Relaxed structures: F-43m BN(110) on P4/ncc Sr3SiO5(101)

10 cells of BN(110) on 1 of Sr3SiO5(101), with [001] along [010]; the film is strained by +0.3% and −4.4% in the plane and +1.1% along its normal. The learned potential PET-MAD placed the film on the substrate, for up to three pairs of terminations. DFT then relaxed up to 6 Å on each side of the interface, with the rest of the substrate held and the rest of the film rigid, and the same atoms of each slab alone.

The strained slab of F-43m BN(110) alone (110 B and 110 N atoms), relaxed in r2SCAN+rVV10:
220
Lattice="6.9025 0 0 0 12.8065 0 0 0 26.88" pbc="T T F"
N 2.725 2.019 6.964
N 6.174 2.017 6.965
N 2.723 4.581 6.967
N 6.177 4.577 6.966
N 2.728 7.142 6.968
N 6.179 7.142 6.965
N 2.726 9.702 6.964
N 6.181 9.704 6.968
N 2.729 12.263 6.966
N 6.178 12.263 6.967
B 3.374 0.739 7.186
B 6.825 0.738 7.188
B 3.372 3.3 7.186
B 6.824 3.297 7.187
B 3.374 5.86 7.189
B 6.823 5.859 7.186
B 3.376 8.423 7.188
B 6.827 8.422 7.19
B 3.374 10.982 7.19
B 6.83 10.985 7.188
B 1.822 2.018 8.236
B 5.27 2.019 8.237
B 1.821 4.581 8.24
B 5.273 4.58 8.238
B 1.823 7.139 8.24
B 5.276 7.142 8.237
B 1.824 9.705 8.236
B 5.276 9.702 8.238
B 1.825 12.265 8.237
B 5.276 12.264 8.239
N 0.973 0.737 8.265
N 4.425 0.736 8.263
N 0.975 3.3 8.263
N 4.423 3.3 8.263
N 0.97 5.86 8.264
N 4.427 5.862 8.266
N 0.978 8.422 8.266
N 4.426 8.422 8.266
N 0.976 10.985 8.268
N 4.428 10.983 8.266
B 0.102 0.742 9.587
B 3.556 0.74 9.585
N 2.69 2.018 9.572
N 6.141 2.022 9.571
B 0.105 3.3 9.585
B 3.555 3.296 9.586
N 2.693 4.577 9.573
N 6.143 4.579 9.572
B 0.103 5.859 9.587
B 3.554 5.858 9.587
N 2.695 7.141 9.574
N 6.143 7.139 9.573
B 0.103 8.42 9.586
B 3.553 8.424 9.587
N 2.691 9.705 9.572
N 6.144 9.701 9.573
B 0.101 10.983 9.587
B 3.554 10.986 9.586
N 2.692 12.267 9.573
N 6.146 12.266 9.574
N 0.971 0.74 10.86
N 4.422 0.74 10.86
B 1.835 2.02 10.86
B 5.286 2.02 10.86
N 0.971 3.301 10.86
N 4.422 3.301 10.86
B 1.835 4.582 10.86
B 5.286 4.582 10.86
N 0.971 5.862 10.86
N 4.422 5.862 10.86
B 1.835 7.143 10.86
B 5.286 7.143 10.86
N 0.971 8.424 10.86
N 4.422 8.424 10.86
B 1.835 9.704 10.86
B 5.286 9.704 10.86
N 0.971 10.985 10.86
N 4.422 10.985 10.86
B 1.835 12.266 10.86
B 5.286 12.266 10.86
B 0.109 0.74 12.151
B 3.561 0.74 12.151
N 2.697 2.02 12.151
N 6.148 2.02 12.151
B 0.109 3.301 12.151
B 3.561 3.301 12.151
N 2.697 4.582 12.151
N 6.148 4.582 12.151
B 0.109 5.862 12.151
B 3.561 5.862 12.151
N 2.697 7.143 12.151
N 6.148 7.143 12.151
B 0.109 8.424 12.151
B 3.561 8.424 12.151
N 2.697 9.704 12.151
N 6.148 9.704 12.151
B 0.109 10.985 12.151
B 3.561 10.985 12.151
N 2.697 12.266 12.151
N 6.148 12.266 12.151
N 0.971 0.74 13.442
N 4.422 0.74 13.442
B 1.835 2.02 13.442
B 5.286 2.02 13.442
N 0.971 3.301 13.442
N 4.422 3.301 13.442
B 1.835 4.582 13.442
B 5.286 4.582 13.442
N 0.971 5.862 13.442
N 4.422 5.862 13.442
B 1.835 7.143 13.442
B 5.286 7.143 13.442
N 0.971 8.424 13.442
N 4.422 8.424 13.442
B 1.835 9.704 13.442
B 5.286 9.704 13.442
N 0.971 10.985 13.442
N 4.422 10.985 13.442
B 1.835 12.266 13.442
B 5.286 12.266 13.442
B 0.109 0.74 14.732
B 3.561 0.74 14.732
N 2.697 2.02 14.733
N 6.148 2.02 14.733
B 0.109 3.301 14.732
B 3.561 3.301 14.732
N 2.697 4.582 14.733
N 6.148 4.582 14.733
B 0.109 5.862 14.732
B 3.561 5.862 14.732
N 2.697 7.143 14.733
N 6.148 7.143 14.733
B 0.109 8.424 14.732
B 3.561 8.424 14.732
N 2.697 9.704 14.733
N 6.148 9.704 14.733
B 0.109 10.985 14.732
B 3.561 10.985 14.732
N 2.697 12.266 14.733
N 6.148 12.266 14.733
N 0.971 0.74 16.023
N 4.422 0.74 16.023
B 1.835 2.02 16.023
B 5.286 2.02 16.023
N 0.971 3.301 16.023
N 4.422 3.301 16.023
B 1.835 4.582 16.023
B 5.286 4.582 16.023
N 0.971 5.862 16.023
N 4.422 5.862 16.023
B 1.835 7.143 16.023
B 5.286 7.143 16.023
N 0.971 8.424 16.023
N 4.422 8.424 16.023
B 1.835 9.704 16.023
B 5.286 9.704 16.023
N 0.971 10.985 16.023
N 4.422 10.985 16.023
B 1.835 12.266 16.023
B 5.286 12.266 16.023
B 0.107 0.741 17.29
B 3.558 0.741 17.29
N 2.695 2.021 17.31
N 6.146 2.021 17.31
B 0.107 3.302 17.29
B 3.558 3.302 17.29
N 2.695 4.582 17.31
N 6.146 4.582 17.31
B 0.107 5.863 17.29
B 3.558 5.863 17.29
N 2.695 7.144 17.31
N 6.146 7.144 17.31
B 0.107 8.425 17.29
B 3.558 8.425 17.29
N 2.695 9.705 17.31
N 6.146 9.705 17.31
B 0.107 10.986 17.29
B 3.558 10.986 17.29
N 2.695 12.266 17.31
N 6.146 12.266 17.31
N 0.983 0.741 18.615
N 4.434 0.741 18.615
B 1.832 2.022 18.636
B 5.284 2.022 18.636
N 0.983 3.302 18.615
N 4.434 3.302 18.615
B 1.832 4.583 18.636
B 5.284 4.583 18.636
N 0.983 5.863 18.615
N 4.434 5.863 18.615
B 1.832 7.144 18.636
B 5.284 7.144 18.636
N 0.983 8.425 18.615
N 4.434 8.425 18.615
B 1.832 9.706 18.636
B 5.284 9.706 18.636
N 0.983 10.986 18.615
N 4.434 10.986 18.615
B 1.832 12.267 18.636
B 5.284 12.267 18.636
B 3.373 0.741 19.684
B 6.824 0.741 19.684
B 3.373 3.303 19.684
B 6.824 3.303 19.684
B 3.373 5.864 19.684
B 6.824 5.864 19.684
B 3.373 8.425 19.684
B 6.824 8.425 19.684
B 3.373 10.986 19.684
B 6.824 10.986 19.684
N 2.734 2.022 19.916
N 6.185 2.022 19.916
N 2.734 4.583 19.916
N 6.185 4.583 19.916
N 2.734 7.145 19.916
N 6.185 7.145 19.916
N 2.734 9.706 19.916
N 6.185 9.706 19.916
N 2.734 12.267 19.916
N 6.185 12.267 19.916
